Relaxed point defects in CaGa2Si2 (P-3m1)

Each is one defect in a periodic cell, named by the atoms that it adds and removes. Nearby atoms may have rearranged, and its site needn't be the most stable one. Unless it was free, the lattice is the bulk crystal's, which may come from another functional.

One interstitial H atom (Ca3Ga6HSi6), relaxed in r2SCAN with the lattice free:
16
Lattice="0 0 7.0463 6.246 3.6061 0 -6.246 3.6061 0" pbc="T T T"
Ca -2.06 3.572 0.068
Ca 2.199 3.572 0.068
Ca 0.07 7.096 0.068
H 0.07 2.343 0.394
Si -2.012 5.949 1.941
Si 2.152 5.949 1.941
Si 0.07 2.343 1.995
Ga -4.097 4.749 2.547
Ga 0.07 4.744 2.547
Ga 4.236 4.749 2.547
Ga -2.012 5.949 4.584
Ga 2.152 5.949 4.584
Ga 0.07 2.343 4.945
Si 0.07 4.738 5.138
Si -4.102 4.751 5.138
Si 4.241 4.751 5.138
